Relaxed surfaces of Mo2SeS3 (P21/m)

Miller indices refer to the conventional cell with roughly a = 5.6 Å, b = 3.2 Å, c = 12.7 Å, beta = 90.0°. A slab's termination, or an adsorbate's site, needn't be the most stable one. Unless it was free, the lattice is the bulk crystal's, which may come from another functional.

A (001) slab with H added as an adsorbate (1 H, 8 Mo, 12 S and 4 Se atoms), relaxed in r2SCAN+rVV10 with the first 12 atoms held:
25
Lattice="3.2053 5.5479 0 -3.2053 5.5479 0 0 0 24.1643" pbc="T T F"
Se -0.801 3.237 6.03
Se -0.801 8.785 6.03
S -2.404 6.009 6.196
S 0.801 6.009 6.196
Mo 0.801 2.297 7.734
Mo -0.801 5.1 7.736
Mo 2.404 5.1 7.736
Mo 0.801 7.845 7.734
S -0.801 3.237 9.26
S -2.404 6.009 9.291
S 0.801 6.009 9.291
S -0.801 8.785 9.26
S -0.805 5.082 12.326
S 0.789 2.314 12.362
S 2.4 5.084 12.388
S 0.806 7.862 12.362
Mo -0.805 3.263 13.905
Mo -2.344 6.025 13.904
Mo 0.734 6.026 13.904
Mo -0.805 8.728 13.905
S 2.4 5.09 15.309
S -0.805 5.073 15.473
Se 0.777 2.318 15.643
Se 0.817 7.866 15.643
H 2.4 5.111 16.676

A (001) slab with H added as an adsorbate (1 H, 8 Mo, 12 S and 4 Se atoms, net moment 0.1 μB), relaxed in r2SCAN+rVV10 with the first 12 atoms held:
25
Lattice="3.2053 5.5479 0 -3.2053 5.5479 0 0 0 24.1643" pbc="T T F"
Se -0.801 3.237 6.03
Se -0.801 8.785 6.03
S -2.404 6.009 6.196
S 0.801 6.009 6.196
Mo 0.801 2.297 7.734
Mo -0.801 5.1 7.736
Mo 2.404 5.1 7.736
Mo 0.801 7.845 7.734
S -0.801 3.237 9.26
S -2.404 6.009 9.291
S 0.801 6.009 9.291
S -0.801 8.785 9.26
S 2.398 5.093 12.332
S 0.781 2.31 12.39
S -0.808 5.11 12.362
S 0.809 7.857 12.39
Mo -0.808 3.29 13.895
Mo -2.446 5.978 13.914
Mo 0.831 5.976 13.914
Mo -0.808 8.831 13.899
S 2.398 5.079 15.469
Se 0.822 2.309 15.614
S -0.808 5.321 15.589
Se 0.767 7.856 15.614
H -0.816 3.894 15.74

A (001) slab with H added as an adsorbate (1 H, 8 Mo, 12 S and 4 Se atoms), relaxed in r2SCAN+rVV10 with the first 12 atoms held:
25
Lattice="3.2053 5.5479 0 -3.2053 5.5479 0 0 0 24.1643" pbc="T T F"
Se -0.801 3.237 6.03
Se -0.801 8.785 6.03
S -2.404 6.009 6.196
S 0.801 6.009 6.196
Mo 0.801 2.297 7.734
Mo -0.801 5.1 7.736
Mo 2.404 5.1 7.736
Mo 0.801 7.845 7.734
S -0.801 3.237 9.26
S -2.404 6.009 9.291
S 0.801 6.009 9.291
S -0.801 8.785 9.26
S 2.401 5.082 12.339
S 0.802 2.296 12.396
S -0.817 5.073 12.356
S 0.789 7.864 12.394
Mo -0.787 3.234 13.901
Mo -2.435 5.97 13.917
Mo 0.815 5.971 13.901
Mo -0.82 8.829 13.919
S -0.797 5.1 15.444
S 2.39 5.086 15.47
Se 0.759 7.818 15.624
H -0.409 2.926 15.727
Se 0.999 2.175 15.77

A (001) slab with H added as an adsorbate (1 H, 8 Mo, 12 S and 4 Se atoms, net moment 1 μB), relaxed in r2SCAN+rVV10 with the first 12 atoms held:
25
Lattice="3.2053 5.5479 0 -3.2053 5.5479 0 0 0 24.1643" pbc="T T F"
Se -0.801 3.237 6.03
Se -0.801 8.785 6.03
S -2.404 6.009 6.196
S 0.801 6.009 6.196
Mo 0.801 2.297 7.734
Mo -0.801 5.1 7.736
Mo 2.404 5.1 7.736
Mo 0.801 7.845 7.734
S -0.801 3.237 9.26
S -2.404 6.009 9.291
S 0.801 6.009 9.291
S -0.801 8.785 9.26
S -0.804 5.129 12.341
S 0.82 2.301 12.43
S 2.433 5.067 12.402
S 0.772 7.84 12.374
Mo -0.817 3.269 13.815
Mo 0.833 5.979 13.928
Mo -2.385 5.988 13.966
Mo -0.783 8.781 13.971
S -0.752 5.034 15.443
S 2.419 5.071 15.489
Se 0.887 7.845 15.607
Se 1.135 2.11 15.954
H -0.112 2.905 16.051

A (001) slab with H added as an adsorbate (1 H, 8 Mo, 12 S and 4 Se atoms, net moment 1 μB), relaxed in r2SCAN+rVV10 with the first 12 atoms held:
25
Lattice="3.2053 5.5479 0 -3.2053 5.5479 0 0 0 24.1643" pbc="T T F"
Se -0.801 3.237 6.03
Se -0.801 8.785 6.03
S -2.404 6.009 6.196
S 0.801 6.009 6.196
Mo 0.801 2.297 7.734
Mo -0.801 5.1 7.736
Mo 2.404 5.1 7.736
Mo 0.801 7.845 7.734
S -0.801 3.237 9.26
S -2.404 6.009 9.291
S 0.801 6.009 9.291
S -0.801 8.785 9.26
S -0.779 5.053 12.347
S 2.361 5.053 12.347
S 0.791 2.313 12.423
S 0.791 7.875 12.437
Mo -2.415 5.955 13.825
Mo 0.791 6.015 13.934
Mo -0.799 3.256 13.968
Mo -0.825 8.804 13.968
S -0.844 5.134 15.445
S 2.425 5.134 15.446
Se 0.791 7.863 15.658
Se 0.791 2.434 15.826
H 0.79 3.669 16.72

A (001) slab with H added as an adsorbate (1 H, 8 Mo, 12 S and 4 Se atoms, net moment 0.6 μB), relaxed in r2SCAN+rVV10 with the first 12 atoms held:
25
Lattice="3.2053 5.5479 0 -3.2053 5.5479 0 0 0 24.1643" pbc="T T F"
Se -0.801 3.237 6.03
Se -0.801 8.785 6.03
S -2.404 6.009 6.196
S 0.801 6.009 6.196
Mo 0.801 2.297 7.734
Mo -0.801 5.1 7.736
Mo 2.404 5.1 7.736
Mo 0.801 7.845 7.734
S -0.801 3.237 9.26
S -2.404 6.009 9.291
S 0.801 6.009 9.291
S -0.801 8.785 9.26
S -0.801 5.099 12.324
S 0.828 2.318 12.393
S 2.411 5.06 12.364
S 0.792 7.865 12.397
Mo -0.788 3.328 13.931
Mo -2.361 5.964 13.935
Mo 0.761 5.952 13.934
Mo -0.796 8.795 13.935
H -0.8 1.414 13.967
S -0.801 5.094 15.534
S 2.411 5.056 15.497
Se 0.824 2.316 15.659
Se 0.798 7.862 15.655

A (001) slab (8 Mo, 12 S and 4 Se atoms), relaxed in HSE06+D4 with the first 12 atoms held:
24
Lattice="3.2053 5.5479 0 -3.2053 5.5479 0 0 0 24.1643" pbc="T T F"
Se -0.801 3.237 6.03
Se -0.801 8.785 6.03
S -2.404 6.009 6.196
S 0.801 6.009 6.196
Mo 0.801 2.297 7.734
Mo -0.801 5.1 7.736
Mo 2.404 5.1 7.736
Mo 0.801 7.845 7.734
S -0.801 3.237 9.26
S -2.404 6.009 9.291
S 0.801 6.009 9.291
S -0.801 8.785 9.26
S 0.801 2.327 12.29
S -0.801 5.105 12.259
S 2.404 5.105 12.259
S 0.801 7.875 12.29
Mo -0.801 3.269 13.793
Mo -2.404 6.012 13.792
Mo 0.801 6.012 13.792
Mo -0.801 8.817 13.793
S -0.801 5.104 15.314
S 2.404 5.104 15.314
Se 0.801 2.328 15.475
Se 0.801 7.876 15.475

A (001) slab with H added as an adsorbate (1 H, 8 Mo, 12 S and 4 Se atoms, net moment 1 μB), relaxed in HSE06+D4 with the first 12 atoms held:
25
Lattice="3.2053 5.5479 0 -3.2053 5.5479 0 0 0 24.1643" pbc="T T F"
Se -0.801 3.237 6.03
Se -0.801 8.785 6.03
S -2.404 6.009 6.196
S 0.801 6.009 6.196
Mo 0.801 2.297 7.734
Mo -0.801 5.1 7.736
Mo 2.404 5.1 7.736
Mo 0.801 7.845 7.734
S -0.801 3.237 9.26
S -2.404 6.009 9.291
S 0.801 6.009 9.291
S -0.801 8.785 9.26
S 0.802 2.322 12.348
S -0.762 5.059 12.271
S 2.366 5.06 12.271
S 0.802 7.885 12.363
Mo -2.403 5.958 13.722
Mo 0.802 6.027 13.841
Mo -0.789 3.267 13.872
Mo -0.812 8.815 13.872
S -0.834 5.143 15.33
S 2.439 5.144 15.33
Se 0.802 7.871 15.539
Se 0.803 2.459 15.706
H 0.802 3.688 16.588
